Relaxed point defects in Lu2O3 (C2/m)

Each is one defect in a periodic cell, named by the atoms that it adds and removes. Nearby atoms may have rearranged, and its site needn't be the most stable one. Unless it was free, the lattice is the bulk crystal's, which may come from another functional.

One interstitial H atom (HLu18O27, net moment 1 μB), relaxed in r2SCAN with the lattice free:
46
Lattice="-1.5124 -0.0001 8.2906 5.3727 5.0796 8.288 -5.3726 5.0798 -8.2881" pbc="T T T"
Lu -4.247 5.081 -4.251
O -3.461 3.391 -3.123
O -3.464 6.772 -3.122
O -5.949 5.081 -2.839
Lu -2.437 3.394 -1.143
Lu -2.439 6.769 -1.145
O -4.438 3.39 -0.259
O -4.439 6.774 -0.259
O -2.446 5.082 0.267
Lu -4.448 5.082 1.149
Lu -0.709 1.696 1.528
Lu -0.729 5.081 1.543
Lu -0.709 8.467 1.529
O 1.332 1.697 2.325
O 1.316 5.081 2.331
O 1.333 8.467 2.326
O -0.943 3.381 2.844
O -0.942 6.782 2.845
O -3.428 5.082 3.138
Lu 1.129 3.387 4.035
Lu 1.13 6.776 4.035
Lu -2.626 3.397 4.268
Lu -2.625 6.766 4.268
O 1.945 5.081 5.149
O -0.571 3.396 5.449
O -0.57 6.768 5.45
O -2.834 1.698 5.966
O -2.843 5.082 5.963
O -2.834 8.464 5.966
Lu -0.782 1.698 6.752
Lu -0.796 5.081 6.767
Lu -0.782 8.465 6.753
Lu 2.958 5.081 7.152
O 0.943 5.08 7.997
O -1.501 3.393 8.298
O 5.359 5.081 8.284
O -1.494 6.769 8.301
O 2.937 3.362 8.541
O 2.936 6.799 8.541
Lu 0.928 3.403 9.431
Lu 0.926 6.76 9.429
H 2.387 5.082 10.111
O 4.456 5.082 11.146
O 1.914 3.36 11.458
O 1.912 6.801 11.458
Lu 2.73 5.081 12.55
